Relaxed point defects in NiRuSb6 (Pn-3)

Each is one defect in a periodic cell, named by the atoms that it adds and removes. Nearby atoms may have rearranged, and its site needn't be the most stable one. Unless it was free, the lattice is the bulk crystal's, which may come from another functional.

One Ni vacancy (Ni7Ru8Sb48), relaxed in r2SCAN:
63
Lattice="-9.2273 -9.2273 0 0 9.2273 9.2273 -9.2273 0 -9.2273" pbc="T T T"
Sb -12.41 -4.598 -7.74
Ni -11.534 -2.307 -6.92
Sb -13.83 -1.501 -6.055
Sb -10.658 -0.016 -6.101
Sb -7.757 0.021 -6.052
Sb -10.728 -6.055 -4.603
Sb -16.967 -3.183 -4.598
Sb -10.722 -3.173 -4.625
Sb -7.789 3.143 -4.635
Sb -13.825 -7.74 -3.183
Sb -13.852 -1.494 -3.173
Sb -10.67 0.014 -3.112
Sb -7.787 -0.025 -3.09
Ni -11.534 -6.92 -2.307
Ni -16.148 -2.307 -2.307
Ru -11.534 -2.307 -2.307
Ni -6.92 -2.307 -2.307
Ni -11.534 2.307 -2.307
Ru -6.917 2.303 -2.318
Sb -15.282 -4.603 -1.501
Sb -12.4 -4.625 -1.494
Sb -9.235 3.12 -1.451
Sb -9.243 -6.101 -1.43
Sb -9.213 -3.112 -1.443
Sb -9.216 6.108 -1.441
Sb -6.108 -1.451 -0.008
Sb -15.328 -1.43 -0.016
Sb -12.34 -1.443 0.014
Sb -3.119 -1.441 0.011
Sb -12.317 1.44 -0.025
Sb -6.108 1.445 0.014
Sb -3.113 1.442 -0.011
Sb -15.279 1.471 0.021
Sb -6.084 -4.635 1.438
Sb -9.252 -3.09 1.44
Sb -9.214 3.119 1.445
Sb -9.238 6.115 1.442
Sb -9.206 -6.052 1.471
Sb -6.059 4.6 1.494
Sb -3.163 4.622 1.494
Ni -11.534 -2.307 2.307
Ru -6.924 -2.318 2.311
Ru -11.545 2.311 2.303
Ni -6.92 2.307 2.307
Ru -2.296 2.303 2.31
Ru -6.917 6.931 2.303
Sb -10.678 -0.008 3.12
Sb -7.782 0.014 3.119
Sb -13.862 1.438 3.143
Sb -4.627 1.494 3.169
Sb -4.589 7.704 3.173
Sb -7.733 3.169 4.6
Sb -1.523 3.173 4.638
Sb -7.733 6.064 4.622
Sb -1.501 6.057 4.6
Sb -10.668 0.011 6.108
Sb -7.786 -0.011 6.115
Sb -4.606 1.494 6.064
Sb -4.627 7.726 6.057
Ru -6.924 2.31 6.931
Ru -2.306 6.921 6.921
Sb -6.054 4.638 7.704
Sb -3.171 4.6 7.726
